Relaxed structures: Im-3m Li(100) on Fm-3m ThP(100)

13 cells of Li(100) on 9 of ThP(100), with [032] along [011]; the film is strained by −0.9% and −0.9% in the plane and +1.7% along its normal. The learned potential PET-MAD placed the film on the substrate, for up to three pairs of terminations. DFT then relaxed up to 6 Å on each side of the interface, with the rest of the substrate held and the rest of the film rigid, and the same atoms of each slab alone.

The interface (Li91P36Th36), relaxed in r2SCAN+rVV10:
163
Lattice="12.4192 0 0 0 12.4192 0 0 0 34.56" pbc="T T F"
P 0.01 4.136 6.59
P 4.149 4.136 6.59
P 8.289 4.136 6.59
P 0.01 8.276 6.59
P 4.149 8.276 6.59
P 8.289 8.276 6.59
P 0.01 12.415 6.59
P 4.149 12.415 6.59
P 8.289 12.415 6.59
Th 2.078 2.066 6.796
Th 6.217 2.066 6.796
Th 10.357 2.066 6.796
Th 2.078 6.206 6.796
Th 6.217 6.206 6.796
Th 10.357 6.206 6.796
Th 2.078 10.346 6.796
Th 6.217 10.346 6.796
Th 10.357 10.346 6.796
Th 0.003 0.001 9.583
Th 4.143 0.001 9.583
Th 8.282 0.001 9.583
P 2.072 2.07 9.572
P 6.212 2.07 9.572
P 10.352 2.07 9.572
Th 0.003 4.141 9.583
Th 4.143 4.141 9.583
Th 8.282 4.141 9.583
P 2.072 6.209 9.572
P 6.212 6.209 9.572
P 10.352 6.209 9.572
Th 0.003 8.28 9.583
Th 4.143 8.28 9.583
Th 8.282 8.28 9.583
P 2.072 10.349 9.572
P 6.212 10.349 9.572
P 10.352 10.349 9.572
Th 6.2 2.064 12.435
Th 10.356 2.058 12.436
Th 6.206 6.22 12.434
Th 10.361 6.215 12.434
Th 2.075 2.06 12.51
P 0.005 4.135 12.498
P 4.137 4.144 12.499
P 8.281 4.14 12.491
Th 2.067 6.219 12.507
P 0.007 8.286 12.478
P 4.135 8.285 12.476
P 8.286 8.283 12.5
Th 2.071 10.35 12.529
Th 6.202 10.346 12.507
Th 10.36 10.353 12.512
P 0.007 12.414 12.478
P 4.135 12.413 12.476
P 8.276 12.415 12.499
Th 4.182 0.049 15.274
Th 8.243 0.003 15.316
Th 12.371 0.04 15.277
P 6.214 2.091 15.314
P 10.328 2.072 15.314
Th 8.281 4.139 15.315
Th 12.414 4.104 15.316
Th 4.146 4.176 15.317
P 6.231 6.206 15.313
P 10.348 6.186 15.309
Th 4.188 8.239 15.274
Th 12.38 8.231 15.279
Th 8.315 8.27 15.319
P 2.089 2.044 15.577
P 2.053 6.233 15.56
P 6.186 10.33 15.563
P 10.374 10.366 15.583
P 2.072 10.35 15.876
Li 1.943 0.034 17.727
Li 6.287 1.957 17.661
Li 10.455 2.149 17.661
Li 6.09 6.153 17.66
Li 10.316 6.294 17.655
Li 2.215 8.256 17.739
Li 12.414 10.219 17.735
Li 4.178 10.489 17.728
Li 3.076 2.584 17.846
Li 1.123 5.688 17.832
Li 6.732 9.391 17.835
Li 9.853 11.379 17.846
Li 8.287 4.161 18.652
Li 9.712 8.946 18.928
Li 0.67 2.751 18.984
Li 3.496 5.536 19.043
Li 6.908 11.771 19.028
Li 11.818 0.086 19.48
Li 4.229 0.619 19.48
Li 12.363 7.638 19.477
Li 4.784 8.216 19.483
Li 8.699 1.55 19.598
Li 5.685 3.728 19.589
Li 10.906 4.55 19.6
Li 7.893 6.777 19.556
Li 2.092 10.359 19.805
Li 7.344 9.156 20.947
Li 1.699 0.513 21.032
Li 3.292 3.158 20.962
Li 0.888 5.11 20.96
Li 2.476 7.783 21.035
Li 11.929 9.96 21.017
Li 4.669 10.741 21.037
Li 9.284 11.56 20.955
Li 6.383 1.346 21.22
Li 11.103 2.23 21.215
Li 5.517 6.059 21.21
Li 10.197 6.96 21.202
Li 8.3 4.153 21.345
Li 4.002 0.802 22.884
Li 8.779 1.758 22.884
Li 1.136 2.713 22.884
Li 5.913 3.668 22.884
Li 10.689 4.623 22.884
Li 3.047 5.579 22.884
Li 7.823 6.534 22.884
Li 0.181 7.489 22.884
Li 4.957 8.445 22.884
Li 9.734 9.4 22.884
Li 2.091 10.355 22.884
Li 6.868 11.311 22.884
Li 11.645 12.266 22.884
Li 1.612 0.327 24.596
Li 6.388 1.282 24.596
Li 11.165 2.237 24.596
Li 3.522 3.192 24.596
Li 8.299 4.148 24.596
Li 0.656 5.103 24.596
Li 5.433 6.059 24.596
Li 10.21 7.014 24.596
Li 2.567 7.969 24.596
Li 7.344 8.925 24.596
Li 12.12 9.88 24.596
Li 4.478 10.835 24.596
Li 9.254 11.79 24.596
Li 4 0.808 26.308
Li 8.776 1.764 26.308
Li 1.134 2.719 26.308
Li 5.91 3.674 26.308
Li 10.687 4.63 26.308
Li 3.045 5.585 26.308
Li 7.821 6.54 26.308
Li 0.178 7.495 26.308
Li 4.955 8.451 26.308
Li 9.732 9.406 26.308
Li 2.089 10.361 26.308
Li 6.866 11.317 26.308
Li 11.642 12.272 26.308
Li 1.609 0.332 28.186
Li 6.386 1.288 28.186
Li 11.162 2.243 28.186
Li 3.519 3.198 28.186
Li 8.296 4.154 28.186
Li 0.654 5.109 28.186
Li 5.43 6.064 28.186
Li 10.207 7.019 28.186
Li 2.564 7.975 28.186
Li 7.341 8.93 28.186
Li 12.117 9.885 28.186
Li 4.475 10.841 28.186
Li 9.252 11.796 28.186

The strained slab of Im-3m Li(100) alone (Li91), relaxed in r2SCAN+rVV10:
91
Lattice="12.4192 0 0 0 12.4192 0 0 0 24" pbc="T T F"
Li 1.609 0.321 6.697
Li 6.385 1.276 6.697
Li 11.162 2.232 6.697
Li 3.519 3.187 6.697
Li 8.296 4.142 6.697
Li 0.653 5.098 6.697
Li 5.43 6.053 6.697
Li 10.206 7.008 6.697
Li 2.564 7.963 6.697
Li 7.34 8.919 6.697
Li 12.117 9.874 6.697
Li 4.474 10.829 6.697
Li 9.251 11.785 6.697
Li 3.999 0.797 8.576
Li 8.776 1.752 8.576
Li 1.133 2.707 8.576
Li 5.91 3.663 8.576
Li 10.687 4.618 8.576
Li 3.044 5.573 8.576
Li 7.82 6.529 8.576
Li 0.178 7.484 8.576
Li 4.954 8.439 8.576
Li 9.731 9.395 8.576
Li 2.089 10.35 8.576
Li 6.865 11.305 8.576
Li 11.642 12.261 8.576
Li 1.612 0.316 10.289
Li 6.389 1.271 10.289
Li 11.165 2.226 10.289
Li 3.523 3.182 10.289
Li 8.299 4.137 10.289
Li 0.657 5.092 10.289
Li 5.433 6.048 10.289
Li 10.21 7.003 10.289
Li 2.567 7.958 10.289
Li 7.344 8.914 10.289
Li 12.12 9.869 10.289
Li 4.478 10.824 10.289
Li 9.255 11.78 10.289
Li 4.002 0.791 12.001
Li 8.778 1.746 12.001
Li 1.136 2.702 12.001
Li 5.912 3.657 12.001
Li 10.689 4.612 12.001
Li 3.046 5.568 12.001
Li 7.823 6.523 12.001
Li 0.18 7.478 12.001
Li 4.957 8.434 12.001
Li 9.734 9.389 12.001
Li 2.091 10.344 12.001
Li 6.868 11.3 12.001
Li 11.644 12.255 12.001
Li 1.611 0.316 13.712
Li 6.388 1.271 13.712
Li 11.165 2.226 13.712
Li 3.522 3.181 13.712
Li 8.299 4.137 13.712
Li 0.656 5.092 13.712
Li 5.433 6.047 13.712
Li 10.209 7.003 13.712
Li 2.567 7.958 13.712
Li 7.343 8.913 13.712
Li 12.12 9.869 13.712
Li 4.477 10.824 13.712
Li 9.254 11.779 13.712
Li 3.999 0.797 15.424
Li 8.776 1.752 15.424
Li 1.133 2.708 15.424
Li 5.91 3.663 15.424
Li 10.687 4.618 15.424
Li 3.044 5.574 15.424
Li 7.821 6.529 15.424
Li 0.178 7.484 15.424
Li 4.955 8.44 15.424
Li 9.731 9.395 15.424
Li 2.089 10.35 15.424
Li 6.865 11.306 15.424
Li 11.642 12.261 15.424
Li 1.609 0.321 17.303
Li 6.385 1.276 17.303
Li 11.162 2.232 17.303
Li 3.519 3.187 17.303
Li 8.296 4.142 17.303
Li 0.653 5.098 17.303
Li 5.43 6.053 17.303
Li 10.206 7.008 17.303
Li 2.564 7.964 17.303
Li 7.34 8.919 17.303
Li 12.117 9.874 17.303
Li 4.474 10.83 17.303
Li 9.251 11.785 17.303
